Relaxed point defects in Sn2CPO6 (P21/c)

Each is one defect in a periodic cell, named by the atoms that it adds and removes. Nearby atoms may have rearranged, and its site needn't be the most stable one. Unless it was free, the lattice is the bulk crystal's, which may come from another functional.

O in place of one Sn atom (C16O97P16Sn31, charge -1, atomic moments summing to 0.8 μB), loosely relaxed in r2SCAN:
160
Lattice="9.5046 -5.8989 -0.1027 9.5046 5.8989 -0.1027 2.6075 0 22.0721" pbc="T T T"
O 9.375 0.209 -0.035
O 16.645 -1.216 0.16
O 6.944 -1.085 0.187
C 6.715 3.494 0.308
C 11.3 -2.504 0.407
C 6.759 -2.315 0.354
O 11.776 4.468 0.423
O 11.796 -1.325 0.45
C 11.562 3.24 0.484
O 10.305 -2.884 1.046
O 5.787 3.089 1.052
O 5.965 -2.822 1.19
Sn 10.793 0.432 1.226
Sn 15.275 0.779 1.171
O 10.773 2.646 1.29
Sn 10.197 -5.121 1.722
Sn 5.492 0.89 1.679
O 7.44 1.172 2.33
O 12.412 0.562 2.417
O 16.9 0.861 2.409
O 2.631 1.298 2.492
O 9.701 0.268 2.911
O 14.175 1.982 3.312
O 9.486 -4.249 3.518
P 8.441 0.975 3.467
O 4.813 1.831 3.534
P 12.767 -4.009 3.658
P 12.836 1.332 3.691
P 7.999 -4.441 3.808
O 12.487 -2.508 3.843
Sn 14.381 -1.566 3.899
Sn 5.61 -2.009 3.994
Sn 10.288 3.828 4.035
O 8.826 2.337 4.058
O 7.351 -3.111 4.188
O 11.822 2.343 4.183
O 7.847 0.101 4.582
O 13.051 0.276 4.811
O 17.286 0.432 4.838
O 2.829 1.071 4.974
O 14.664 -2.201 5.877
O 5.092 -2.495 5.981
O 10.252 3.698 6.128
O 10.378 -2.805 6.381
O 10.571 -0.256 6.575
Sn 7.751 0.664 6.624
O 5.837 -0.207 6.68
O 10.347 -5.658 6.834
Sn 11.943 -4.269 6.838
Sn 12.344 0.857 6.839
O 15.256 0.034 6.921
Sn 17.159 0.974 6.861
P 5.101 -1.47 7.133
P 14.631 -1.342 7.143
P 10.027 -1.564 7.179
P 9.931 4.715 7.216
O 8.477 -1.346 7.264
O 17.889 -1.08 7.334
O 13.144 -1.059 7.525
O 3.666 -1.113 7.561
O 15.255 -2.114 8.306
O 5.768 -2.123 8.365
O 10.514 4.242 8.549
O 10.48 -1.728 8.652
Sn 12.438 3.907 9.33
Sn 7.58 -2.285 9.359
Sn 7.59 3.667 9.39
Sn 12.294 -2.078 9.641
O 7.301 -0.015 9.641
O 16.825 -0.006 9.633
O 12.102 0.204 9.837
O 2.695 0.199 10.004
C 15.94 0.43 10.422
C 6.481 0.424 10.492
O 15.57 1.626 10.498
C 11.24 -5.304 10.614
C 11.158 0.623 10.563
O 6.145 1.629 10.623
O 10.737 1.804 10.593
O 10.825 -4.114 10.66
O 15.633 -1.769 11.276
O 6.156 -1.778 11.358
C 15.259 -0.574 11.366
O 10.883 -1.572 11.48
C 5.828 -0.574 11.47
C 10.462 -0.386 11.501
O 10.908 4.299 11.507
C 10.502 5.479 11.519
O 14.371 -0.128 12.144
O 19.039 0.024 12.108
O 9.522 0.046 12.22
Sn 14.244 -3.733 12.345
O 4.999 -0.109 12.305
Sn 14.183 2.182 12.342
Sn 9.443 2.38 12.442
Sn 9.406 -3.619 12.528
O 15.98 1.934 13.383
O 11.221 -3.941 13.517
O 11.231 1.999 13.468
O 6.493 2.033 13.562
O 13.271 1.071 14.517
O 18.006 1.1 14.53
O 3.761 1.074 14.701
O 8.522 1.142 14.669
P 16.474 1.33 14.703
P 11.757 -4.521 14.832
P 11.766 1.379 14.764
Sn 13.965 -0.967 14.942
Sn 18.744 -0.925 14.889
P 7.005 1.403 14.862
Sn 9.212 -0.88 15.027
O 15.882 -0.056 14.986
Sn 4.495 -0.936 15.079
O 11.123 0.027 15.103
O 20.617 0.03 15.092
O 6.379 0.033 15.161
O 16.194 2.322 15.833
O 11.563 -3.486 15.943
O 11.583 2.388 15.906
O 6.761 2.395 16.008
O 18.424 -0.63 16.964
O 13.829 -0.533 17.017
O 8.969 -0.509 17.11
O 4.308 -0.589 17.183
O 14.164 -2.921 17.84
O 9.39 -2.883 17.906
Sn 16.03 1.988 17.907
O 9.432 2.913 17.887
O 14.111 2.9 17.869
Sn 11.307 -3.779 18.025
Sn 6.486 1.937 18.04
Sn 11.346 1.994 17.966
P 18.31 -1.629 18.109
P 13.553 -1.539 18.143
P 8.673 -1.555 18.192
P 13.539 4.29 18.183
O 7.163 -1.882 18.282
O 12.036 -1.781 18.308
O 16.798 -1.94 18.42
O 12.007 4.048 18.37
O 18.86 -0.993 19.39
O 14.093 -0.951 19.458
O 4.519 -1.043 19.629
O 9.028 -0.967 19.569
Sn 15.991 -0.862 20.331
Sn 11.213 5.197 20.464
Sn 10.818 -0.412 20.557
O 11 -2.733 20.741
O 15.57 -3.036 20.784
Sn 6.227 -0.64 20.759
O 11.015 2.93 20.766
O 15.738 2.877 20.773
O 9.513 1.356 21.308
C 10.012 2.506 21.406
C 14.645 -3.485 21.524
C 10.164 -3.259 21.522
O 9.911 -4.489 21.63
C 14.94 2.348 21.577
O 14.715 1.106 21.675
O 4.761 1.222 21.652

O in place of one C atom (C15O97P16Sn32, charge +2), loosely relaxed in r2SCAN:
160
Lattice="9.5046 -5.8989 -0.1027 9.5046 5.8989 -0.1027 2.6075 0 22.0721" pbc="T T T"
O 7.072 -1.261 0.245
O 16.744 -1.264 0.222
O 10.458 -2.11 0.336
O 2.37 -1.29 0.312
C 11.508 3.429 0.305
C 6.771 -2.474 0.384
C 6.853 3.441 0.416
O 11.199 -1.199 1.008
O 10.589 2.996 1.087
O 5.925 -2.923 1.204
O 9.673 -2.872 1.201
O 6.007 3.013 1.245
Sn 15.247 0.707 1.38
Sn 10.487 0.842 1.44
Sn 5.624 0.785 1.451
Sn 10.185 -5.021 1.715
O 7.492 0.838 2.401
O 12.269 0.978 2.37
O 17.069 0.977 2.398
O 2.648 1.329 2.401
O 9.6 1.763 3.262
O 14.314 1.867 3.421
O 4.806 1.908 3.489
O 9.575 -4.097 3.646
P 8.079 1.48 3.662
P 12.809 1.588 3.691
P 3.28 1.693 3.76
P 8.031 -4.331 3.851
Sn 15.128 -1.991 3.886
Sn 10.276 3.882 3.899
Sn 5.555 -1.992 3.985
O 7.512 2.863 3.986
O 12.162 2.95 3.977
O 7.438 -2.959 4.14
Sn 10.327 -1.947 4.062
O 12.24 -2.871 4.18
O 8.002 0.512 4.832
O 17.293 0.541 4.839
O 3.06 0.561 4.765
O 12.602 0.576 4.807
O 14.906 -2.408 5.938
O 9.979 3.456 5.91
O 5.292 -2.448 6.019
O 10.063 -2.434 6.087
O 5.769 -0.059 6.708
O 0.989 -0.085 6.771
O 10.528 -0.045 6.801
O 15.241 -0.03 6.789
Sn 2.854 0.914 6.89
Sn 7.635 0.925 6.92
Sn 12.435 0.882 6.926
Sn 17.124 0.916 6.941
P 5.127 -1.392 7.122
P 14.651 -1.417 7.082
P 9.858 4.475 7.063
P 9.885 -1.383 7.19
O 13.125 -1.167 7.284
O 17.866 -1.119 7.269
O 3.615 -1.095 7.354
O 8.372 -1.08 7.411
O 10.45 3.848 8.327
O 5.67 -1.952 8.439
O 15.172 -2.029 8.386
O 10.415 -1.95 8.509
Sn 12.268 -2.266 9.43
Sn 12.264 3.675 9.351
Sn 7.475 -2.187 9.473
Sn 7.479 3.653 9.502
O 16.774 0.043 9.622
O 2.501 0.049 9.692
O 12.124 0.025 9.696
O 7.257 0.086 9.72
C 11.167 -5.412 10.422
C 15.906 0.495 10.422
O 10.817 -4.209 10.539
C 6.375 0.526 10.507
C 11.23 0.468 10.469
O 10.851 1.664 10.54
O 15.538 1.693 10.505
O 6.013 1.726 10.597
O 10.914 -1.728 11.349
O 15.615 -1.701 11.298
O 10.858 4.181 11.275
O 6.052 -1.675 11.368
C 10.542 -0.53 11.419
C 15.245 -0.503 11.388
C 10.511 5.382 11.386
C 5.685 -0.477 11.451
O 19.174 -0.064 12.109
O 9.651 -0.083 12.193
O 14.38 -0.061 12.193
O 4.801 -0.028 12.234
Sn 9.445 -3.671 12.408
Sn 14.151 -3.638 12.395
Sn 9.436 2.201 12.394
Sn 14.153 2.225 12.399
O 15.97 1.994 13.421
O 11.236 -3.856 13.467
O 6.477 1.978 13.474
O 11.224 1.999 13.458
O 18.039 1.066 14.429
O 8.526 1.072 14.534
O 13.27 1.123 14.547
O 3.789 1.152 14.627
P 16.545 1.385 14.697
P 11.777 -4.475 14.76
Sn 18.82 -0.942 14.813
P 7.02 1.373 14.769
P 11.748 1.385 14.76
Sn 9.256 -0.953 14.926
Sn 4.468 -0.893 14.978
Sn 13.988 -0.891 14.965
O 20.676 0.046 14.966
O 11.135 0.014 15.081
O 15.876 0.081 15.142
O 6.369 0.04 15.152
O 16.433 2.444 15.826
O 11.573 -3.482 15.911
O 6.854 2.417 15.896
O 11.526 2.384 15.904
O 18.621 -0.581 16.921
O 8.968 -0.614 17.03
O 4.255 -0.585 17.088
O 13.742 -0.5 17.067
O 14.206 -2.91 17.743
O 14.219 2.915 17.708
Sn 16.079 2.008 17.794
O 9.489 -2.962 17.89
Sn 6.596 2.041 17.909
O 9.425 2.934 17.893
Sn 11.402 -3.906 17.971
Sn 11.322 1.951 17.951
P 18.395 -1.562 18.056
P 13.58 4.271 18.082
P 8.868 -1.599 18.183
P 13.605 -1.557 18.162
O 16.843 -1.759 18.31
O 12.083 3.968 18.368
O 7.343 -1.932 18.5
O 12.114 -1.842 18.513
O 18.901 -0.94 19.37
O 4.662 -1.081 19.497
O 14.264 -1.029 19.457
O 9.387 -0.931 19.467
Sn 16.162 -0.344 19.936
Sn 6.503 -0.925 20.427
Sn 11.223 5.137 20.514
Sn 11.147 -0.785 20.575
O 10.876 -3.006 20.662
O 15.715 2.76 20.705
O 10.972 2.867 20.719
O 14.049 -4.327 21.101
C 14.99 -3.639 21.144
O 15.956 -2.981 21.171
C 10.071 -3.47 21.516
O 19.272 1.217 21.544
C 10.083 2.433 21.506
C 14.802 2.375 21.493
O 9.676 1.248 21.575
O 14.416 1.185 21.615

O in place of one C atom (C15O97P16Sn32, charge -2), relaxed in r2SCAN:
160
Lattice="9.5046 -5.8989 -0.1027 9.5046 5.8989 -0.1027 2.6075 0 22.0721" pbc="T T T"
O 16.436 -1.413 0.126
O 13.017 0.19 0.148
C 11.747 3.469 0.126
O 2.54 -1.202 0.243
O 6.879 -1.523 0.348
C 6.403 -2.697 0.367
C 6.68 3.268 0.408
O 11.706 -2.364 0.466
Sn 11.147 0.521 0.998
O 5.465 -3.096 1.102
O 11.166 2.846 1.051
O 10.573 -2.899 1.213
O 5.883 2.825 1.275
Sn 10.471 -5.041 1.359
Sn 14.835 0.468 1.424
Sn 5.685 0.58 1.605
O 17.087 1.171 2.264
O 7.548 0.842 2.523
O 2.787 0.908 2.557
O 12.528 0.91 2.61
O 9.655 -4.042 3.568
O 4.853 1.738 3.64
O 9.592 1.774 3.631
P 8.113 -4.306 3.706
P 3.322 1.511 3.849
P 8.095 1.469 3.81
Sn 15.06 -2.117 3.924
Sn 10.364 -2.01 3.865
P 12.899 1.573 3.934
O 14.414 1.873 3.864
Sn 10.294 3.778 3.882
O 12.25 -3.007 4.088
Sn 5.664 -2.042 4.051
O 7.542 -2.956 4.22
O 7.426 2.818 4.152
O 12.192 2.906 4.177
O 17.39 0.511 4.694
O 3.106 0.515 4.999
O 7.874 0.46 4.959
O 12.606 0.556 5.047
O 14.795 -2.434 6.036
O 10.134 -2.312 6.023
O 10.074 3.55 6.01
O 5.407 -2.247 6.145
O 15.245 -0.03 6.746
Sn 17.136 0.95 6.729
O 0.971 0.035 6.924
O 10.487 0.042 6.958
O 5.755 0.123 7.007
Sn 2.854 0.997 7.017
Sn 7.711 0.963 6.984
P 14.632 -1.381 7.127
Sn 12.388 0.956 7.069
P 9.877 4.556 7.131
P 9.896 -1.361 7.18
P 5.153 -1.26 7.274
O 17.863 -1.077 7.291
O 8.37 -1.105 7.432
O 13.122 -1.09 7.424
O 3.624 -1.023 7.495
O 15.196 -1.939 8.443
O 10.43 3.967 8.441
O 10.423 -1.994 8.481
O 5.663 -1.875 8.589
Sn 12.259 -2.241 9.44
Sn 12.269 3.73 9.403
Sn 7.527 -2.228 9.466
Sn 7.545 3.716 9.46
O 12.065 0.036 9.736
O 16.834 0.075 9.668
O 7.402 0.041 9.825
O 2.537 0.094 9.821
C 15.902 0.488 10.413
C 11.124 -5.381 10.474
O 10.728 -4.192 10.536
C 6.459 0.472 10.547
C 11.163 0.485 10.499
O 15.487 1.672 10.466
O 6.056 1.66 10.587
O 10.785 1.679 10.56
O 15.633 -1.715 11.291
C 15.214 -0.533 11.343
O 10.827 4.216 11.343
O 6.144 -1.724 11.425
O 10.841 -1.713 11.362
C 10.473 -0.517 11.44
C 10.436 5.406 11.409
C 5.743 -0.537 11.467
O 14.279 -0.116 12.081
O 19.029 -0.055 12.063
O 4.801 -0.102 12.189
O 9.582 -0.072 12.216
Sn 14.141 -3.727 12.368
Sn 14.125 2.16 12.39
Sn 9.346 -3.673 12.459
Sn 9.389 2.205 12.475
O 15.965 1.81 13.302
O 11.197 -3.925 13.391
O 6.465 1.873 13.428
O 11.232 1.972 13.436
O 18.022 1.081 14.442
O 8.502 1.049 14.544
O 3.748 1.084 14.539
O 13.3 1.087 14.485
P 11.734 -4.553 14.687
P 11.783 1.361 14.736
P 16.504 1.382 14.678
Sn 18.73 -0.964 14.825
O 20.634 -0.042 14.846
P 6.975 1.291 14.756
Sn 4.427 -0.966 15.031
Sn 9.287 -0.958 14.998
Sn 14.018 -0.94 15.048
O 11.179 -0.02 15.023
O 6.365 -0.078 15.079
O 15.895 0.055 15.16
O 16.307 2.515 15.673
O 11.51 -3.58 15.84
O 6.721 2.307 15.864
O 11.585 2.35 15.876
O 18.665 -0.634 16.889
O 9.212 -0.465 17.041
O 4.069 -0.404 17.038
O 13.652 -0.552 17.092
O 14.2 3.179 17.673
O 9.385 -2.882 17.805
O 14.135 -2.93 17.777
Sn 16.095 2.236 17.833
O 9.495 2.861 17.774
Sn 11.224 -3.944 17.934
O 16.819 -1.94 18.004
P 18.338 -1.686 17.962
Sn 6.502 2.023 17.953
Sn 11.41 1.984 17.99
P 8.848 -1.477 18.138
P 13.493 4.476 18.089
O 7.311 -1.63 18.217
P 13.462 -1.61 18.201
O 11.956 -1.957 18.384
O 12.02 4.072 18.388
O 18.758 -1.117 19.32
O 13.955 -1.068 19.535
O 9.332 -0.946 19.489
O 4.544 -0.767 19.459
Sn 15.901 -0.408 20.23
O 15.769 3.144 20.323
Sn 6.367 -0.463 20.481
O 14.1 1.672 20.632
Sn 10.952 5.078 20.562
O 10.597 -3.255 20.725
Sn 11.038 -1.007 20.726
O 10.848 2.76 20.743
O 15.781 -2.714 20.933
C 14.752 2.683 20.942
O 18.754 1.024 21.384
C 9.666 -3.693 21.467
C 14.874 -3.222 21.645
C 10.02 2.273 21.563
O 9.736 1.059 21.707
O 4.963 1.477 21.718

O in place of one C atom (C15O97P16Sn32, charge +1, atomic moments summing to 0.8 μB), loosely relaxed in r2SCAN:
160
Lattice="9.5046 -5.8989 -0.1027 9.5046 5.8989 -0.1027 2.6075 0 22.0721" pbc="T T T"
O 16.737 -1.253 0.225
O 7.109 -1.266 0.265
O 2.488 -1.248 0.29
C 11.61 3.466 0.316
C 6.797 -2.475 0.394
O 10.644 -2.217 0.353
C 6.853 3.451 0.428
O 11.48 -1.372 0.97
O 10.718 3.053 1.112
O 5.949 -2.923 1.215
O 9.842 -2.933 1.271
O 6.007 3.028 1.26
Sn 15.201 0.719 1.385
Sn 10.424 0.786 1.405
Sn 5.649 0.793 1.493
Sn 10.195 -5.103 1.708
O 17.021 0.931 2.411
O 12.24 0.968 2.399
O 2.647 1.232 2.435
O 7.477 0.912 2.483
O 14.311 1.85 3.421
O 9.561 1.862 3.433
O 4.776 1.925 3.509
O 9.54 -4.132 3.632
P 8.05 1.564 3.75
P 12.799 1.568 3.698
P 8 -4.36 3.844
P 3.257 1.672 3.776
Sn 15.062 -1.965 3.891
Sn 10.3 3.879 3.917
Sn 5.527 -2.013 3.982
Sn 10.275 -1.97 3.99
O 12.182 2.933 4.036
O 7.418 -2.979 4.127
O 7.428 2.928 4.063
O 12.176 -2.895 4.154
O 3.072 0.567 4.821
O 12.623 0.556 4.831
O 17.26 0.531 4.854
O 7.926 0.574 4.907
O 5.304 -2.422 6.037
O 14.857 -2.377 5.954
O 9.992 3.469 5.962
O 10.025 -2.417 6.055
O 0.974 -0.058 6.825
O 5.745 -0.027 6.774
O 10.499 -0.03 6.798
O 15.222 -0.006 6.818
Sn 2.848 0.925 6.919
Sn 12.397 0.909 6.915
Sn 17.115 0.927 6.941
Sn 7.618 0.952 6.97
P 5.12 -1.379 7.145
P 14.627 -1.392 7.102
P 9.853 4.492 7.098
P 9.863 -1.377 7.167
O 13.103 -1.138 7.327
O 17.854 -1.109 7.299
O 3.602 -1.096 7.381
O 8.351 -1.074 7.424
O 15.16 -2.011 8.401
O 10.433 3.886 8.382
O 5.661 -1.952 8.461
O 10.409 -1.952 8.48
Sn 12.265 -2.252 9.396
Sn 12.267 3.676 9.356
Sn 7.484 -2.186 9.457
Sn 7.486 3.661 9.483
O 16.783 0.048 9.63
O 2.525 0.047 9.725
O 12.113 0.029 9.698
O 7.271 0.078 9.738
C 11.171 -5.417 10.436
C 15.908 0.496 10.424
O 10.806 -4.218 10.538
C 6.379 0.517 10.515
C 11.215 0.468 10.468
O 10.835 1.664 10.539
O 15.538 1.693 10.505
O 6.011 1.715 10.594
O 10.891 -1.73 11.337
O 15.609 -1.701 11.297
O 10.865 4.177 11.294
O 6.057 -1.682 11.376
C 10.52 -0.533 11.409
C 15.24 -0.504 11.383
C 10.508 5.376 11.395
C 5.685 -0.486 11.454
O 19.156 -0.072 12.103
O 9.625 -0.086 12.179
O 14.368 -0.058 12.18
O 4.794 -0.037 12.229
Sn 9.433 -3.678 12.397
Sn 14.148 -3.646 12.382
Sn 9.43 2.198 12.386
Sn 14.155 2.23 12.391
O 11.232 -3.873 13.442
O 11.227 1.977 13.428
O 15.972 2 13.412
O 6.478 1.967 13.454
O 18.04 1.068 14.421
O 8.531 1.063 14.514
O 13.27 1.12 14.531
O 3.786 1.142 14.602
P 11.772 -4.489 14.737
P 11.748 1.382 14.741
P 16.54 1.374 14.686
Sn 18.81 -0.942 14.819
P 7.026 1.37 14.751
Sn 9.264 -0.962 14.919
Sn 13.985 -0.9 14.931
O 20.676 0.028 14.939
Sn 4.471 -0.896 14.984
O 6.374 0.038 15.137
O 11.139 0.009 15.067
O 15.883 0.048 15.081
O 16.41 2.412 15.826
O 11.562 -3.498 15.884
O 6.868 2.421 15.869
O 11.515 2.393 15.868
O 18.61 -0.544 16.92
O 8.98 -0.618 17.009
O 13.769 -0.513 17.027
O 4.27 -0.57 17.085
O 14.241 -2.922 17.699
O 14.207 2.923 17.68
Sn 16.065 2.022 17.809
O 9.47 -2.972 17.867
Sn 11.32 1.973 17.929
Sn 6.634 2.052 17.89
O 9.424 2.969 17.873
Sn 11.38 -3.915 17.954
P 13.61 -1.581 18.111
P 18.386 -1.531 18.056
P 13.582 4.28 18.076
P 8.849 -1.607 18.162
O 16.839 -1.746 18.299
O 12.079 3.986 18.336
O 7.322 -1.925 18.447
O 12.116 -1.881 18.409
O 14.236 -1.052 19.422
O 9.358 -0.954 19.45
O 18.895 -0.916 19.368
O 4.664 -1.098 19.497
Sn 16.103 -0.345 19.977
Sn 6.508 -0.888 20.449
Sn 11.151 -0.765 20.541
Sn 11.211 5.155 20.535
O 10.891 -3.015 20.664
O 15.807 2.81 20.694
O 10.957 2.876 20.719
O 14.067 -4.39 20.992
C 14.993 -3.684 21.067
O 15.949 -3.014 21.117
C 10.085 -3.475 21.517
O 19.273 1.215 21.544
C 10.084 2.44 21.522
C 14.885 2.413 21.479
O 14.494 1.227 21.557
O 9.684 1.254 21.603

O in place of one C atom (C15O97P16Sn32, charge -1, atomic moments summing to 0.9 μB), loosely relaxed in r2SCAN:
160
Lattice="9.5046 -5.8989 -0.1027 9.5046 5.8989 -0.1027 2.6075 0 22.0721" pbc="T T T"
O 16.394 -1.377 0.197
O 13.326 0.12 0.214
C 11.863 3.455 0.187
O 2.614 -1.208 0.277
O 11.715 -2.355 0.376
O 6.824 -1.521 0.406
C 6.62 3.302 0.442
C 6.395 -2.7 0.457
Sn 11.338 0.496 0.99
O 10.584 -2.899 1.12
O 11.296 2.822 1.115
O 5.487 -3.137 1.227
Sn 10.52 -5.053 1.294
O 5.79 2.842 1.267
Sn 14.991 0.501 1.425
Sn 5.652 0.592 1.606
O 16.99 1.077 2.226
O 2.794 0.932 2.532
O 7.537 0.884 2.483
O 12.66 0.856 2.609
O 9.582 -4.066 3.422
O 4.829 1.813 3.63
O 9.583 1.794 3.607
P 8.059 -4.319 3.657
Sn 10.299 -2.013 3.814
P 8.081 1.513 3.771
P 3.298 1.554 3.83
Sn 15.06 -2.071 3.859
P 12.972 1.539 3.942
O 14.482 1.868 3.872
Sn 10.351 3.772 3.868
O 12.191 -2.975 4.037
O 7.515 -2.939 4.078
Sn 5.622 -2.008 4.066
O 7.42 2.88 4.07
O 12.238 2.86 4.167
O 17.35 0.537 4.666
O 7.829 0.518 4.924
O 12.679 0.521 5.045
O 3.096 0.556 4.977
O 14.776 -2.366 5.94
O 10.062 -2.345 5.952
O 10.096 3.544 5.986
O 5.421 -2.261 6.151
Sn 17.152 0.943 6.742
O 15.255 -0.006 6.761
O 0.978 0.03 6.907
O 10.478 0.003 6.863
O 5.753 0.118 6.987
Sn 2.859 0.992 7.014
Sn 7.707 0.96 6.97
P 9.871 -1.387 7.117
P 14.63 -1.365 7.088
Sn 12.358 0.946 7.056
P 9.883 4.548 7.108
O 17.865 -1.088 7.246
P 5.155 -1.263 7.272
O 8.355 -1.109 7.401
O 13.125 -1.083 7.409
O 3.624 -1.028 7.477
O 10.423 -2.027 8.404
O 15.201 -2 8.365
O 10.421 3.958 8.423
O 5.659 -1.868 8.592
Sn 12.238 -2.236 9.411
Sn 7.528 3.696 9.435
Sn 12.249 3.728 9.407
Sn 7.52 -2.223 9.47
O 16.801 0.062 9.628
O 12.012 0.041 9.696
O 7.394 0.045 9.814
O 2.509 0.096 9.805
C 15.891 0.484 10.394
C 11.109 -5.375 10.471
O 10.722 -4.183 10.543
C 6.457 0.473 10.545
C 11.131 0.495 10.48
O 15.498 1.675 10.467
O 6.054 1.661 10.589
O 10.768 1.693 10.555
O 10.802 -1.704 11.334
O 15.602 -1.721 11.257
C 15.202 -0.534 11.325
O 10.803 4.22 11.33
O 6.146 -1.725 11.421
C 10.447 -0.504 11.427
C 10.422 5.413 11.408
C 5.749 -0.536 11.47
O 14.283 -0.109 12.081
O 19.029 -0.046 12.078
O 4.816 -0.101 12.204
O 9.575 -0.055 12.222
Sn 14.136 -3.723 12.356
Sn 14.129 2.167 12.382
Sn 9.345 -3.662 12.458
Sn 9.375 2.227 12.47
O 15.958 1.823 13.323
O 11.181 -3.91 13.419
O 6.445 1.907 13.449
O 11.21 2.015 13.456
O 13.275 1.098 14.491
O 17.999 1.085 14.494
O 3.732 1.092 14.566
O 8.484 1.07 14.555
P 11.721 -4.536 14.713
P 11.76 1.374 14.74
P 16.479 1.381 14.7
Sn 18.717 -0.951 14.84
P 6.961 1.325 14.773
O 20.612 -0.015 14.897
Sn 9.257 -0.94 14.981
Sn 13.978 -0.932 15.036
O 11.149 -0.008 15.007
Sn 4.418 -0.948 15.052
O 6.341 -0.034 15.115
O 15.856 0.059 15.175
O 16.268 2.513 15.701
O 11.512 -3.552 15.864
O 6.725 2.349 15.883
O 11.564 2.342 15.904
O 18.634 -0.648 16.917
O 9.206 -0.478 17.043
O 13.593 -0.561 17.092
O 4.073 -0.449 17.093
O 14.173 3.12 17.75
O 9.378 -2.897 17.81
O 14.111 -2.929 17.795
Sn 16.092 2.211 17.83
O 9.468 2.851 17.816
Sn 11.221 -3.953 17.935
P 18.325 -1.691 17.996
Sn 11.377 1.949 17.991
Sn 6.478 2.012 17.953
O 16.8 -1.939 18.089
P 8.837 -1.492 18.132
P 13.492 4.436 18.143
O 7.299 -1.65 18.216
P 13.454 -1.602 18.218
O 11.951 -1.956 18.474
O 12.009 4.054 18.458
O 18.762 -1.114 19.352
O 9.318 -0.961 19.489
O 13.994 -1.038 19.527
O 4.552 -0.821 19.518
Sn 15.986 -0.449 20.176
O 15.887 3.126 20.375
Sn 6.41 -0.46 20.467
Sn 11.018 5.033 20.523
Sn 11.029 -1.032 20.688
O 10.52 -3.278 20.757
O 14.318 1.576 20.791
O 10.838 2.786 20.802
O 15.826 -2.718 20.879
C 14.912 2.648 21.034
O 18.749 1.011 21.541
C 9.643 -3.697 21.56
C 14.918 -3.222 21.595
C 9.98 2.308 21.602
O 9.685 1.097 21.722
O 5.037 1.468 21.695
